Relaxed crystal structures

In2CrTe6 (P-3m1), relaxed in r2SCAN+rVV10:
{"group": "P-3m1", "cell": {"a": 4.182, "c": 17.209}, "sites": [["In", "2d", "1/3", "2/3", 0.2084], ["Cr", "1a", 0, 0, 0], ["Te", "2c", 0, 0, 0.3131], ["Te", "2d", "1/3", "2/3", 0.4449], ["Te", "2d", "1/3", "2/3", 0.9143]]}

In2CrTe6 (C2/m), relaxed in r2SCAN+rVV10:
{"group": "C2/m", "cell": {"a": 21.182, "b": 4.157, "c": 7.111, "beta": 109}, "sites": [["Cr", "2a", 0, 0, 0], ["In", "4i", 0.6544, 0, 0.1994], ["Te", "4i", 0.5541, 0, 0.8336], ["Te", "4i", 0.1123, 0, 0.3941], ["Te", "4i", 0.7842, 0, 0.1725]]}

In2CrTe6 (P1), relaxed in r2SCAN+rVV10:
{"group": "P1", "cell": {"a": 11.484, "b": 11.412, "c": 18.062, "alpha": 88.66, "beta": 89.83, "gamma": 94.07}, "sites": [["Cr", "1a", 0.163, 0, 0], ["Cr", "1a", 0.8218, 0.0061, -0.0048], ["Cr", "1a", 0.3232, 0.5074, 0.0038], ["Cr", "1a", 0.6582, 0.4882, -0.004], ["Cr", "1a", -0.0144, 0.2743, 0.9932], ["Cr", "1a", -0.0073, 0.7146, 0.0095], ["Cr", "1a", 0.4973, 0.223, 0.9913], ["Cr", "1a", 0.4832, 0.776, 0.0038], ["Te", "1a", -0.0049, 0.087, 0.0886], ["Te", "1a", -0.0115, 0.905, 0.9141], ["Te", "1a", 0.4853, 0.4007, 0.0889], ["Te", "1a", 0.4969, 0.5946, 0.9089], ["Te", "1a", -0.0133, 0.5443, 0.1194], ["Te", "1a", -0.006, 0.4466, 0.8858], ["Te", "1a", 0.4906, 0.9391, 0.1121], ["Te", "1a", 0.4893, 0.0612, 0.8822], ["Te", "1a", 0.1516, 0.3835, 0.0837], ["Te", "1a", 0.8156, 0.3696, 0.0795], ["Te", "1a", 0.1643, 0.6238, 0.9243], ["Te", "1a", 0.8303, 0.6107, 0.9176], ["Te", "1a", 0.3326, 0.1108, 0.0815], ["Te", "1a", 0.6639, 0.118, 0.0757], ["Te", "1a", 0.3164, 0.8812, 0.9165], ["Te", "1a", 0.6508, 0.8923, 0.9136], ["Te", "1a", 0.1438, 0.8257, 0.1047], ["Te", "1a", 0.8346, 0.8228, 0.093], ["Te", "1a", 0.142, 0.1762, 0.8995], ["Te", "1a", 0.8372, 0.179, 0.8883], ["Te", "1a", 0.3308, 0.6748, 0.1086], ["Te", "1a", 0.6364, 0.663, 0.0931], ["Te", "1a", 0.3402, 0.3354, 0.9044], ["Te", "1a", 0.6485, 0.3275, 0.888], ["Te", "1a", -0.0102, 0.2825, 0.2907], ["Te", "1a", 0.359, 0.4135, 0.2921], ["Te", "1a", 0.7402, 0.5367, 0.292], ["Te", "1a", 0.1159, 0.6643, 0.2993], ["Te", "1a", 0.4922, 0.7817, 0.2997], ["Te", "1a", 0.8626, 0.9102, 0.2967], ["Te", "1a", 0.2383, 0.0278, 0.2938], ["Te", "1a", 0.6101, 0.1576, 0.2919], ["In", "1a", 0.0273, 0.0677, 0.3748], ["In", "1a", 0.3963, 0.1948, 0.369], ["In", "1a", 0.7752, 0.3177, 0.3681], ["In", "1a", 0.1462, 0.443, 0.3739], ["In", "1a", 0.5252, 0.5638, 0.3758], ["In", "1a", 0.8983, 0.6935, 0.3776], ["In", "1a", 0.2802, 0.8193, 0.3832], ["In", "1a", 0.6517, 0.9454, 0.3792], ["Te", "1a", 0.1996, 0.2385, 0.472], ["Te", "1a", 0.5754, 0.361, 0.4711], ["Te", "1a", -0.0541, 0.4877, 0.4744], ["Te", "1a", 0.323, 0.6114, 0.4781], ["Te", "1a", 0.6969, 0.7384, 0.4783], ["Te", "1a", 0.0733, 0.8647, 0.4783], ["Te", "1a", 0.4481, -0.0077, 0.4752], ["Te", "1a", 0.825, 0.1153, 0.4715], ["In", "1a", 0.2274, 0.2609, 0.6215], ["In", "1a", 0.6008, 0.3907, 0.6201], ["In", "1a", -0.0248, 0.5137, 0.6234], ["In", "1a", 0.3488, 0.6401, 0.6267], ["In", "1a", 0.7242, 0.762, 0.6275], ["In", "1a", 0.0968, 0.8878, 0.6278], ["In", "1a", 0.4725, 0.0083, 0.6253], ["In", "1a", 0.8497, 0.1353, 0.621], ["Te", "1a", 0.0124, 0.2938, 0.6933], ["Te", "1a", 0.3877, 0.4202, 0.6956], ["Te", "1a", 0.761, 0.5428, 0.6991], ["Te", "1a", 0.1337, 0.6703, 0.701], ["Te", "1a", 0.5104, 0.7954, 0.7029], ["Te", "1a", 0.8828, 0.9231, 0.7012], ["Te", "1a", 0.2609, 0.0468, 0.7], ["Te", "1a", 0.6363, 0.1721, 0.6926]]}

In2Te3 (R3m), no spin, relaxed in r2SCAN+rVV10:
{"group": "R3m", "cell": {"a": 4.331, "c": 31.83}, "sites": [["Te", "3a", 0, 0, 0], ["In", "3a", "1/3", "2/3", 0.0468], ["Te", "3a", "2/3", "1/3", 0.1019], ["In", "3a", "2/3", "1/3", 0.188], ["Te", "3a", 0, 0, 0.2299]]}

In2CrTe6 (P2/m), relaxed in r2SCAN+rVV10:
{"group": "P2/m", "cell": {"a": 6.191, "b": 3.96, "c": 11.745, "beta": 98.79}, "sites": [["Cr", "1a", 0, 0, 0], ["Te", "2n", 0.2812, 0.5, 0.9317], ["Te", "2m", 0.2409, 0, 0.2137], ["In", "2n", 0.1116, 0.5, 0.358], ["Te", "2n", 0.3078, 0.5, 0.5902]]}

In2CrTe6 (P-1), relaxed in r2SCAN+rVV10:
{"group": "P-1", "cell": {"a": 7.243, "b": 7.136, "c": 13.292, "alpha": 84.72, "beta": 81.2, "gamma": 118.7}, "sites": [["Cr", "2i", 0.3318, 0.6604, 0.0007], ["Te", "2i", 0.2884, -0.0299, 0.0976], ["Te", "2i", -0.0502, 0.2913, 0.1046], ["Te", "2i", 0.5992, 0.6136, 0.1159], ["In", "2i", 0.2903, -0.0271, 0.3036], ["In", "2i", 0.9411, 0.3543, 0.3068], ["Te", "2i", 0.5845, 0.9315, 0.4182], ["Te", "2i", 0.883, 0.6508, 0.4086], ["Te", "2i", 0.3536, 0.3965, 0.3191]]}

In2CrTe6 (P-1), relaxed in r2SCAN+rVV10:
{"group": "P-1", "cell": {"a": 8.773, "b": 9.255, "c": 7.442, "alpha": 102.03, "beta": 97.11, "gamma": 83.92}, "sites": [["Cr", "2i", 0.0771, 0.9097, 0.2423], ["Te", "2i", 0.0411, 0.1704, 0.1191], ["Te", "2i", 0.2063, -0.0057, 0.5998], ["In", "2i", 0.225, 0.4044, 0.1762], ["In", "2i", 0.3983, 0.2273, 0.6651], ["Te", "2i", 0.0515, 0.6546, 0.3654], ["Te", "2i", 0.6489, 0.1828, 0.9117], ["Te", "2i", 0.2124, 0.4882, 0.8294], ["Te", "2i", 0.5131, 0.3549, 0.3855]]}

CrTe3 (P-31m), relaxed in r2SCAN+rVV10:
{"group": "P-31m", "cell": {"a": 7.343, "c": 5.231}, "sites": [["Cr", "2c", "1/3", "2/3", 0], ["Te", "6k", 0.3806, 0, 0.2854]]}

In2CrTe6 (C2/c), relaxed in r2SCAN+rVV10:
{"group": "C2/c", "cell": {"a": 7.257, "b": 12.501, "c": 26.242, "beta": 99.66}, "sites": [["Cr", "4e", 0, 0.7367, 0.25], ["Cr", "4e", 0, 0.0762, 0.25], ["Te", "8f", 0.2994, 0.4084, 0.2011], ["Te", "8f", 0.7942, 0.5761, 0.1951], ["Te", "8f", 0.2921, 0.738, 0.1942], ["In", "8f", 0.2917, 0.4559, 0.0985], ["In", "8f", 0.7565, 0.6509, 0.0951], ["Te", "8f", 0.1094, 0.9557, 0.0436], ["Te", "8f", 0.5508, 0.8141, 0.0415], ["Te", "8f", 0.153, 0.671, 0.0924]]}

In2CrTe6 (P1), relaxed in r2SCAN+rVV10:
{"group": "P1", "cell": {"a": 7.171, "b": 7.261, "c": 13.14, "alpha": 88.88, "beta": 88.88, "gamma": 119.95}, "sites": [["Cr", "1a", 0.333, 0.667, 0], ["Cr", "1a", 0.659, 0.3481, -0.0008], ["Te", "1a", 0.3151, 0.0004, 0.0988], ["Te", "1a", -0.0183, 0.3104, 0.0926], ["Te", "1a", 0.643, 0.652, 0.1156], ["Te", "1a", 0.3189, 0.0248, 0.3149], ["Te", "1a", 0.0197, 0.4481, 0.291], ["In", "1a", 0.4237, 0.4577, 0.2964], ["Te", "1a", 0.7, 0.7048, 0.4455], ["In", "1a", 0.7022, 0.0847, 0.4092], ["Te", "1a", 0.2643, 0.9793, 0.59], ["Te", "1a", 0.9401, 0.2732, 0.589], ["Te", "1a", 0.5098, 0.541, 0.6821], ["In", "1a", 0.5768, 0.9614, 0.7025], ["In", "1a", 0.9395, 0.6166, 0.6899], ["Te", "1a", 0.6735, 1.0183, 0.9045], ["Te", "1a", 1.0049, 0.6819, 0.8974], ["Te", "1a", 0.3509, 0.3652, 0.8833]]}

In2CrTe6 (P-1), relaxed in r2SCAN+rVV10:
{"group": "P-1", "cell": {"a": 9.558, "b": 10.202, "c": 13.272, "alpha": 72.1, "beta": 87.75, "gamma": 61.87}, "sites": [["In", "2i", 0.0205, 0.4203, 0.1665], ["In", "2i", 0.0963, 0.2414, 0.4981], ["In", "2i", 0.2873, 0.5545, 0.3269], ["In", "2i", 0.4565, 0.0932, 0.3262], ["Cr", "2i", 0.1531, 0.1159, 0.8401], ["Cr", "2i", 0.4193, 0.2253, 0.9959], ["Te", "2i", 0.0317, 0.4107, 0.6742], ["Te", "2i", 0.1154, 0.2619, 0.991], ["Te", "2i", 0.1472, 0.8705, 0.1677], ["Te", "2i", 0.1476, 0.1057, 0.3301], ["Te", "2i", 0.2158, 0.9688, 0.6876], ["Te", "2i", 0.2319, 0.7183, 0.4982], ["Te", "2i", 0.2739, 0.816, 0.9834], ["Te", "2i", 0.3108, 0.5307, 0.8527], ["Te", "2i", 0.3423, 0.385, 0.1478], ["Te", "2i", 0.3979, 0.4434, 0.671], ["Te", "2i", 0.4022, 0.2404, 0.4927], ["Te", "2i", 0.4585, 0.0703, 0.8531]]}

In2CrTe6 (P21/c), relaxed in r2SCAN+rVV10:
{"group": "P2_1/c", "cell": {"a": 7.04, "b": 6.789, "c": 13.354, "beta": 118.06}, "sites": [["In", "4e", 0.3051, 0.0022, 0.7568], ["Cr", "2a", 0, 0, 0], ["Te", "4e", 0.0689, 0.6287, 0.9405], ["Te", "4e", 0.2887, 0.5851, 0.7266], ["Te", "4e", 0.3021, 0.1508, 0.9515]]}
